Relaxed structures: amorphous Ba0.8Sc0.2O1.1 on 4H-SiC

The learned potential PET-MAD made the insulator by melting and quenching. DFT then relaxed each cell, the stacks only partly.

A periodic stack with two interfaces, and hydrogen caps where the channel is cut (Ba32C120H24O56Sc8Si120), relaxed in r2SCAN:
360
Lattice="9.2284 5.328 0 -9.2284 5.328 0 0 0 53.5984" pbc="T T T"
C -0.015 1.797 0.546
C -4.594 4.421 0.537
Si 3.066 5.302 0.491
C -6.146 7.072 0.53
Si 1.507 8.003 0.494
C 4.62 4.438 0.626
C -7.701 4.463 0.573
C -1.511 4.476 0.594
C 7.673 4.451 0.587
C -3.09 7.119 0.602
C 6.126 7.109 0.629
C 1.527 4.42 0.665
C -0.017 7.096 0.683
C 3.049 7.098 0.74
Si -6.144 7.087 2.439
Si -3.071 1.782 2.49
Si -0.007 1.775 2.451
Si -4.598 4.444 2.451
Si -1.536 4.445 2.478
Si 4.627 4.427 2.538
Si -7.695 4.461 2.523
Si 7.684 4.451 2.471
Si -3.088 7.105 2.475
Si 1.524 4.422 2.562
Si -0.018 7.098 2.572
Si 3.083 7.107 2.634
C -1.538 0.888 3.142
C 1.538 0.888 3.142
C -6.152 3.552 3.142
C -3.076 3.552 3.142
C 0 3.552 3.142
C 3.076 3.552 3.142
C 6.152 3.552 3.142
C -4.614 6.216 3.142
C -1.538 6.216 3.142
C 1.538 6.216 3.142
C 4.614 6.216 3.142
C 0 8.88 3.142
Si -1.538 0.888 5.036
Si 1.538 0.888 5.036
Si -6.152 3.552 5.036
Si -3.076 3.552 5.036
Si 0 3.552 5.036
Si 3.076 3.552 5.036
Si 6.152 3.552 5.036
Si -4.614 6.216 5.036
Si -1.538 6.216 5.036
Si 1.538 6.216 5.036
Si 4.614 6.216 5.036
Si 0 8.88 5.036
C -3.076 1.776 5.666
C 0 1.776 5.666
C 3.076 1.776 5.666
C -7.69 4.44 5.666
C -4.614 4.44 5.666
C -1.538 4.44 5.666
C 1.538 4.44 5.666
C 4.614 4.44 5.666
C 7.69 4.44 5.666
C -3.076 7.104 5.666
C 0 7.104 5.666
C 3.076 7.104 5.666
Si -3.076 1.776 7.554
Si 0 1.776 7.554
Si 3.076 1.776 7.554
Si -7.69 4.44 7.554
Si -4.614 4.44 7.554
Si -1.538 4.44 7.554
Si 1.538 4.44 7.554
Si 4.614 4.44 7.554
Si 7.69 4.44 7.554
Si -3.076 7.104 7.554
Si 0 7.104 7.554
Si 3.076 7.104 7.554
C 0 0 8.178
C -4.614 2.664 8.178
C -1.538 2.664 8.178
C 1.538 2.664 8.178
C 4.614 2.664 8.178
C -6.152 5.328 8.178
C -3.076 5.328 8.178
C 0 5.328 8.178
C 3.076 5.328 8.178
C 6.152 5.328 8.178
C -1.538 7.992 8.178
C 1.538 7.992 8.178
Si 0 0 10.071
Si -4.614 2.664 10.071
Si -1.538 2.664 10.071
Si 1.538 2.664 10.071
Si 4.614 2.664 10.071
Si -6.152 5.328 10.071
Si -3.076 5.328 10.071
Si 0 5.328 10.071
Si 3.076 5.328 10.071
Si 6.152 5.328 10.071
Si -1.538 7.992 10.071
Si 1.538 7.992 10.071
C -3.076 1.776 10.702
C 0 1.776 10.702
C 3.076 1.776 10.702
C -7.69 4.44 10.702
C -4.614 4.44 10.702
C -1.538 4.44 10.702
C 1.538 4.44 10.702
C 4.614 4.44 10.702
C 7.69 4.44 10.702
C -3.076 7.104 10.702
C 0 7.104 10.702
C 3.076 7.104 10.702
H -3.076 1.776 11.772
H 0 1.776 11.772
H 3.076 1.776 11.772
H -7.69 4.44 11.772
H -4.614 4.44 11.772
H -1.538 4.44 11.772
H 1.538 4.44 11.772
H 4.614 4.44 11.772
H 7.69 4.44 11.772
H -3.076 7.104 11.772
H 0 7.104 11.772
H 3.076 7.104 11.772
H -3.076 1.776 15.632
H 0 1.776 15.632
H 3.076 1.776 15.632
H -7.69 4.44 15.632
H -4.614 4.44 15.632
H -1.538 4.44 15.632
H 1.538 4.44 15.632
H 4.614 4.44 15.632
H 7.69 4.44 15.632
H -3.076 7.104 15.632
H 0 7.104 15.632
H 3.076 7.104 15.632
C -3.076 1.776 16.702
C 0 1.776 16.702
C 3.076 1.776 16.702
C -7.69 4.44 16.702
C -4.614 4.44 16.702
C -1.538 4.44 16.702
C 1.538 4.44 16.702
C 4.614 4.44 16.702
C 7.69 4.44 16.702
C -3.076 7.104 16.702
C 0 7.104 16.702
C 3.076 7.104 16.702
Si 0 0 17.333
Si -4.614 2.664 17.333
Si -1.538 2.664 17.333
Si 1.538 2.664 17.333
Si 4.614 2.664 17.333
Si -6.152 5.328 17.333
Si -3.076 5.328 17.333
Si 0 5.328 17.333
Si 3.076 5.328 17.333
Si 6.152 5.328 17.333
Si -1.538 7.992 17.333
Si 1.538 7.992 17.333
C 0 0 19.227
C -4.614 2.664 19.227
C -1.538 2.664 19.227
C 1.538 2.664 19.227
C 4.614 2.664 19.227
C -6.152 5.328 19.227
C -3.076 5.328 19.227
C 0 5.328 19.227
C 3.076 5.328 19.227
C 6.152 5.328 19.227
C -1.538 7.992 19.227
C 1.538 7.992 19.227
Si -3.076 1.776 19.85
Si 0 1.776 19.85
Si 3.076 1.776 19.85
Si -7.69 4.44 19.85
Si -4.614 4.44 19.85
Si -1.538 4.44 19.85
Si 1.538 4.44 19.85
Si 4.614 4.44 19.85
Si 7.69 4.44 19.85
Si -3.076 7.104 19.85
Si 0 7.104 19.85
Si 3.076 7.104 19.85
C -3.076 1.776 21.738
C 0 1.776 21.738
C 3.076 1.776 21.738
C -7.69 4.44 21.738
C -4.614 4.44 21.738
C -1.538 4.44 21.738
C 1.538 4.44 21.738
C 4.614 4.44 21.738
C 7.69 4.44 21.738
C -3.076 7.104 21.738
C 0 7.104 21.738
C 3.076 7.104 21.738
Si -1.538 0.888 22.369
Si 1.538 0.888 22.369
Si -6.152 3.552 22.369
Si -3.076 3.552 22.369
Si 0 3.552 22.369
Si 3.076 3.552 22.369
Si 6.152 3.552 22.369
Si -4.614 6.216 22.369
Si -1.538 6.216 22.369
Si 1.538 6.216 22.369
Si 4.614 6.216 22.369
Si 0 8.88 22.369
C -1.538 0.888 24.262
C 1.538 0.888 24.262
C -6.152 3.552 24.262
C -3.076 3.552 24.262
C 0 3.552 24.262
C 3.076 3.552 24.262
C 6.152 3.552 24.262
C -4.614 6.216 24.262
C -1.538 6.216 24.262
C 1.538 6.216 24.262
C 4.614 6.216 24.262
C 0 8.88 24.262
Si -3.083 1.789 24.827
Si 4.604 4.433 24.844
Si -1.529 9.757 24.842
Si 0.01 1.777 24.875
Si -7.691 4.441 24.913
Si -4.618 4.446 24.931
Si -1.53 4.448 24.914
Si 1.547 4.44 24.906
Si -6.151 7.093 24.918
Si -3.074 7.086 24.919
Si 0.001 7.094 24.924
Si 3.07 7.111 24.93
C -3.089 1.792 26.717
C 0.004 1.77 26.738
C -4.612 4.45 26.833
C -1.516 4.437 26.803
C 1.593 4.424 26.781
C 4.615 4.431 26.755
C -6.154 7.084 26.816
C -3.068 7.076 26.805
C 0.007 7.084 26.814
C 3.082 7.121 26.843
C -1.537 9.752 26.758
C 1.512 9.767 26.802
Si 6.152 5.338 26.943
Si -1.528 2.649 27.321
Si -0.027 0.019 27.39
Si 1.532 2.648 27.409
Si -4.601 7.965 27.426
Si -4.601 2.686 27.47
Si -6.177 5.305 27.476
Si -3.049 5.309 27.509
Si 0.066 5.291 27.456
Si 3.109 5.347 27.454
Si -1.539 7.955 27.452
Si 1.516 7.996 27.485
O -1.637 2.476 28.923
O 1.384 2.609 29.049
O 4.637 2.778 29.016
O 0.303 5.19 29.05
O 9.04 5.408 29.034
O -1.545 8.095 29.047
O -4.371 2.693 29.071
O -6.319 5.249 29.118
O -2.983 5.22 29.15
O 3.283 5.326 29.086
O 1.474 8.102 29.115
Ba 6.2 4.503 30.149
Sc -0.183 1.972 30.235
Sc 2 4.266 30.248
Sc 1.28 9.913 30.21
Sc -2.795 3.482 30.3
Ba -4.906 6.515 30.815
Ba -0.388 6.715 30.813
Ba 3.338 7.356 31.001
O -0.846 3.514 31.319
O 6.312 6.774 31.426
O 0.69 0.786 31.55
O 2.874 3.067 31.595
O 1.748 5.513 31.738
O 1.29 8.788 31.829
O -3.745 4.104 32.032
O -2.785 8.425 32.333
Sc -3.043 2.439 33.103
Ba 4.161 4.586 33.223
Ba -0.639 9.917 33.233
Ba 0.936 3.047 33.352
Ba -2.591 6.127 33.52
O 4.497 7.201 33.965
Ba -6.167 4.111 34.158
O -1.514 2.186 34.404
O 3.131 3.526 35.089
O -4.253 5.276 35.201
O 0.757 9.751 35.338
O -1.426 6.556 35.593
Ba -1.989 4.101 36.264
Ba -3.964 7.729 36.278
Ba -0.784 0.747 36.627
Ba 4.584 6.529 36.628
O 6.317 4.685 37.013
Ba 0.2 7.729 36.968
O -0.071 3 37.49
Ba 2.22 3.762 37.576
O 2.269 6.402 37.874
O -3.291 2.784 37.989
O -4.953 7.467 38.562
Ba -4.697 4.801 38.715
Ba 6.46 4.264 39.531
O -0.801 7.684 39.537
Ba -1.041 2.912 39.82
O 8.276 5.759 40.304
Ba 1.564 6.296 40.264
O 1.682 3.952 40.351
O -2.82 4.875 40.526
O -6.277 4.869 40.733
Ba 3.408 2.148 40.876
Sc -1.918 6.634 40.875
Ba 0.608 9.487 41.377
O -3.3 7.81 41.646
Ba -4.618 3.809 42.288
O -0.599 6.588 42.355
O 2.394 8.253 43.35
Ba 1.287 6.082 44.069
Ba -2.531 6.848 44.11
O -3.937 4.734 44.627
Ba -6.105 3.747 45.647
O -0.797 5.855 45.593
O 2.624 6.659 46.276
Ba -2.352 4.014 46.605
O -4.403 3.074 47.615
Ba 0.448 6.103 47.834
Sc 3.829 6.668 47.9
O 4.644 5.1 48.784
O -1.326 4.532 49.264
O 2.494 7.045 49.288
O -0.797 7.436 49.453
Ba -2.775 9.036 50.169
Ba -4.052 3.76 50.347
Ba -0.12 2.214 50.417
Sc -1.268 5.958 50.743
Ba 1.214 8.53 50.927
Ba 3.402 5.136 50.964
O -6.168 5.033 51.819
O -1.801 2.807 51.945
O 4.661 2.85 51.872
O 1.608 2.921 51.917
O 9.196 5.333 51.856
O 6.011 5.377 51.929
O -2.918 5.463 51.886
O 0.29 5.525 51.963
O 4.161 7.619 52.038
O -1.334 7.837 51.996
Si -6.119 5.289 53.398
Si -1.601 2.701 53.535
Si 1.563 2.657 53.496
Si -3.044 5.364 53.512
Si 6.147 5.366 53.513
Si 9.171 5.356 53.468
Si -4.617 7.983 53.453
Si 0.046 5.343 53.57
Si 4.577 7.938 53.562
Si -1.553 7.998 53.578

A periodic stack with two interfaces, and hydrogen caps where the channel is cut (Ba32C120H24O56Sc8Si120), relaxed in r2SCAN:
360
Lattice="9.2284 5.328 0 -9.2284 5.328 0 0 0 50.197" pbc="T T T"
C -1.542 4.467 0.548
Si -6.147 5.3 0.461
Si 3.055 5.308 0.459
C -0.012 1.802 0.603
C -4.601 4.405 0.629
C 1.513 4.422 0.646
C 4.62 4.428 0.608
C 7.7 4.455 0.572
C -6.147 7.097 0.641
C -3.09 7.111 0.575
C 0.007 7.113 0.585
C 3.054 7.102 0.648
C 6.152 7.1 0.604
C 1.525 9.755 0.646
Si -1.538 4.453 2.45
Si -3.067 1.772 2.477
Si -0.011 1.78 2.481
Si -4.594 4.429 2.545
Si 1.516 4.433 2.548
Si 4.632 4.433 2.532
Si 7.692 4.45 2.465
Si -3.072 7.103 2.467
Si -0.004 7.103 2.468
Si 1.52 9.76 2.548
Si 3.078 1.78 2.551
Si 3.07 7.108 2.553
C -1.538 0.888 3.142
C 1.538 0.888 3.142
C -6.152 3.552 3.142
C -3.076 3.552 3.142
C 0 3.552 3.142
C 3.076 3.552 3.142
C 6.152 3.552 3.142
C -4.614 6.216 3.142
C -1.538 6.216 3.142
C 1.538 6.216 3.142
C 4.614 6.216 3.142
C 0 8.88 3.142
Si -1.538 0.888 5.036
Si 1.538 0.888 5.036
Si -6.152 3.552 5.036
Si -3.076 3.552 5.036
Si 0 3.552 5.036
Si 3.076 3.552 5.036
Si 6.152 3.552 5.036
Si -4.614 6.216 5.036
Si -1.538 6.216 5.036
Si 1.538 6.216 5.036
Si 4.614 6.216 5.036
Si 0 8.88 5.036
C -3.076 1.776 5.666
C 0 1.776 5.666
C 3.076 1.776 5.666
C -7.69 4.44 5.666
C -4.614 4.44 5.666
C -1.538 4.44 5.666
C 1.538 4.44 5.666
C 4.614 4.44 5.666
C 7.69 4.44 5.666
C -3.076 7.104 5.666
C 0 7.104 5.666
C 3.076 7.104 5.666
Si -3.076 1.776 7.554
Si 0 1.776 7.554
Si 3.076 1.776 7.554
Si -7.69 4.44 7.554
Si -4.614 4.44 7.554
Si -1.538 4.44 7.554
Si 1.538 4.44 7.554
Si 4.614 4.44 7.554
Si 7.69 4.44 7.554
Si -3.076 7.104 7.554
Si 0 7.104 7.554
Si 3.076 7.104 7.554
C 0 0 8.178
C -4.614 2.664 8.178
C -1.538 2.664 8.178
C 1.538 2.664 8.178
C 4.614 2.664 8.178
C -6.152 5.328 8.178
C -3.076 5.328 8.178
C 0 5.328 8.178
C 3.076 5.328 8.178
C 6.152 5.328 8.178
C -1.538 7.992 8.178
C 1.538 7.992 8.178
Si 0 0 10.071
Si -4.614 2.664 10.071
Si -1.538 2.664 10.071
Si 1.538 2.664 10.071
Si 4.614 2.664 10.071
Si -6.152 5.328 10.071
Si -3.076 5.328 10.071
Si 0 5.328 10.071
Si 3.076 5.328 10.071
Si 6.152 5.328 10.071
Si -1.538 7.992 10.071
Si 1.538 7.992 10.071
C -3.076 1.776 10.702
C 0 1.776 10.702
C 3.076 1.776 10.702
C -7.69 4.44 10.702
C -4.614 4.44 10.702
C -1.538 4.44 10.702
C 1.538 4.44 10.702
C 4.614 4.44 10.702
C 7.69 4.44 10.702
C -3.076 7.104 10.702
C 0 7.104 10.702
C 3.076 7.104 10.702
H -3.076 1.776 11.772
H 0 1.776 11.772
H 3.076 1.776 11.772
H -7.69 4.44 11.772
H -4.614 4.44 11.772
H -1.538 4.44 11.772
H 1.538 4.44 11.772
H 4.614 4.44 11.772
H 7.69 4.44 11.772
H -3.076 7.104 11.772
H 0 7.104 11.772
H 3.076 7.104 11.772
H -3.076 1.776 15.632
H 0 1.776 15.632
H 3.076 1.776 15.632
H -7.69 4.44 15.632
H -4.614 4.44 15.632
H -1.538 4.44 15.632
H 1.538 4.44 15.632
H 4.614 4.44 15.632
H 7.69 4.44 15.632
H -3.076 7.104 15.632
H 0 7.104 15.632
H 3.076 7.104 15.632
C -3.076 1.776 16.702
C 0 1.776 16.702
C 3.076 1.776 16.702
C -7.69 4.44 16.702
C -4.614 4.44 16.702
C -1.538 4.44 16.702
C 1.538 4.44 16.702
C 4.614 4.44 16.702
C 7.69 4.44 16.702
C -3.076 7.104 16.702
C 0 7.104 16.702
C 3.076 7.104 16.702
Si 0 0 17.333
Si -4.614 2.664 17.333
Si -1.538 2.664 17.333
Si 1.538 2.664 17.333
Si 4.614 2.664 17.333
Si -6.152 5.328 17.333
Si -3.076 5.328 17.333
Si 0 5.328 17.333
Si 3.076 5.328 17.333
Si 6.152 5.328 17.333
Si -1.538 7.992 17.333
Si 1.538 7.992 17.333
C 0 0 19.227
C -4.614 2.664 19.227
C -1.538 2.664 19.227
C 1.538 2.664 19.227
C 4.614 2.664 19.227
C -6.152 5.328 19.227
C -3.076 5.328 19.227
C 0 5.328 19.227
C 3.076 5.328 19.227
C 6.152 5.328 19.227
C -1.538 7.992 19.227
C 1.538 7.992 19.227
Si -3.076 1.776 19.85
Si 0 1.776 19.85
Si 3.076 1.776 19.85
Si -7.69 4.44 19.85
Si -4.614 4.44 19.85
Si -1.538 4.44 19.85
Si 1.538 4.44 19.85
Si 4.614 4.44 19.85
Si 7.69 4.44 19.85
Si -3.076 7.104 19.85
Si 0 7.104 19.85
Si 3.076 7.104 19.85
C -3.076 1.776 21.738
C 0 1.776 21.738
C 3.076 1.776 21.738
C -7.69 4.44 21.738
C -4.614 4.44 21.738
C -1.538 4.44 21.738
C 1.538 4.44 21.738
C 4.614 4.44 21.738
C 7.69 4.44 21.738
C -3.076 7.104 21.738
C 0 7.104 21.738
C 3.076 7.104 21.738
Si -1.538 0.888 22.369
Si 1.538 0.888 22.369
Si -6.152 3.552 22.369
Si -3.076 3.552 22.369
Si 0 3.552 22.369
Si 3.076 3.552 22.369
Si 6.152 3.552 22.369
Si -4.614 6.216 22.369
Si -1.538 6.216 22.369
Si 1.538 6.216 22.369
Si 4.614 6.216 22.369
Si 0 8.88 22.369
C -1.538 0.888 24.262
C 1.538 0.888 24.262
C -6.152 3.552 24.262
C -3.076 3.552 24.262
C 0 3.552 24.262
C 3.076 3.552 24.262
C 6.152 3.552 24.262
C -4.614 6.216 24.262
C -1.538 6.216 24.262
C 1.538 6.216 24.262
C 4.614 6.216 24.262
C 0 8.88 24.262
Si -1.555 4.434 24.822
Si 1.551 4.434 24.81
Si 0.005 7.124 24.842
Si -0.009 1.764 24.878
Si 3.07 1.774 24.94
Si 4.618 4.442 24.916
Si 7.681 4.441 24.913
Si -4.617 4.452 24.947
Si -3.079 7.113 24.914
Si 3.087 7.105 24.922
Si 6.149 7.096 24.908
Si 1.543 9.763 24.944
C -0.045 1.768 26.732
C 1.532 4.442 26.677
C -1.553 4.459 26.716
C -3.084 1.781 26.794
C 4.604 4.439 26.811
C 7.678 4.443 26.804
C -3.059 7.135 26.791
C 0.017 7.128 26.753
C 3.095 7.09 26.812
C 3.041 1.802 26.863
C -4.602 4.476 26.875
Si -0.001 5.344 26.857
C 1.53 9.749 26.875
Si -0.025 0.016 27.423
Si -1.556 2.702 27.365
Si 1.427 2.693 27.383
Si 3.044 5.295 27.423
Si 6.132 5.325 27.441
Si -4.606 2.673 27.481
Si -6.176 5.348 27.543
Si -3.028 5.399 27.468
Si 1.579 7.937 27.513
Si -4.597 7.995 27.476
Si -1.511 8.003 27.463
O 1.052 2.928 28.93
O -1.626 2.89 28.988
O 2.802 5.066 29.006
O -0.134 0.155 29.07
O -4.577 2.656 29.107
O 6.156 5.36 29.114
O -2.727 5.479 29.064
O 1.574 7.698 29.119
O -4.49 7.971 29.094
O -1.26 7.974 29.058
O -6.229 5.375 29.183
Sc -1.624 1.197 29.923
Ba 0.097 5.233 29.868
Ba 2.711 2.477 30.505
Ba -4.282 4.64 30.61
Ba 4.018 6.223 30.695
Ba -2.757 8.404 30.844
Ba 1.01 9.399 30.78
O -1.798 1.153 31.83
O 0.652 4.657 32.174
O -6.863 6.128 32.616
O 4.152 3.614 32.659
O -0.58 8.364 32.708
O -3.847 5.977 33.136
O 3.89 6.967 33.239
Ba 0.101 2.131 33.51
Sc -5.415 7.162 33.539
Ba -1.299 5.924 33.64
Ba 5.946 5.424 33.756
Ba 2.29 5.111 34.036
Ba -5.672 3.926 34.136
Sc -0.238 9.025 34.567
O 8.389 5.557 34.96
O -0.3 4.136 35.245
O 3.06 2.255 35.359
O 1.446 8.608 35.517
O -1.311 7.743 35.667
O 5.297 5.103 36.196
O -4.786 4.21 36.497
Ba -3.959 8.006 36.734
Ba -2.299 4.512 37.032
Ba 3.904 7.013 37.13
Sc 0.119 7.525 37.22
Ba 1.135 3.689 37.303
Ba -6.913 5.288 37.275
Ba 7.566 5.647 37.346
O 1.58 6.137 37.404
O -1.077 2.63 38.216
O 0.235 9.278 38.17
O -1.287 6.513 38.337
O 3.992 2.631 38.945
O 4.91 6.776 39.449
O -6.594 5.354 40.019
O -3.434 5.353 40.247
Sc -1.712 6.367 40.254
Sc -5.069 6.534 40.301
Ba -2.308 2.755 40.517
Ba 4.099 4.726 40.531
Ba 0.054 10.187 40.671
Ba 3.201 8.311 40.856
O -1.761 8.068 41.34
O -0.734 5.207 41.527
O -0.411 1.651 42.001
O -4.826 7.456 42.123
O 2.695 5.912 42.545
O 1.316 9.108 42.519
O -4.265 2.823 42.669
Ba 0.776 3.653 42.755
O 5.719 5.045 42.751
Sc -3.124 8.421 42.768
Ba 0.211 7.123 43.192
Ba -2.99 4.928 43.441
Sc 4.394 6.419 43.495
Ba -6.574 5.625 43.703
Ba -1.344 1.022 44.201
O -2.129 7.735 44.309
O -1.132 3.605 44.509
O 1.02 0.852 45.449
O 4.6 6.5 45.432
O -4.719 5.4 45.474
Ba -3.511 3.304 46.726
Ba -3.176 7.191 46.779
Ba 0.093 3.37 46.91
Ba 0.006 8.984 46.951
Ba 3.761 5.54 47.549
Ba -6.502 5.905 47.505
O -1.622 2.689 48.488
O 4.431 2.678 48.499
O -3.342 5.292 48.489
O 0.238 5.317 48.479
O 6.008 5.284 48.489
O -8.982 5.4 48.549
O -1.527 7.976 48.518
O 1.656 8.113 48.511
O 1.718 2.665 48.584
O 4.427 7.852 48.584
Si 0.008 0.044 50.139
Si -1.563 2.682 50.095
Si -3.092 5.338 50.084
Si 6.174 5.343 50.076
Si 0.009 5.359 50.063
Si -4.621 7.982 50.102
Si -1.535 7.997 50.125
Si 1.53 7.99 50.107
Si 1.533 2.654 50.173
Si 4.609 7.942 50.169
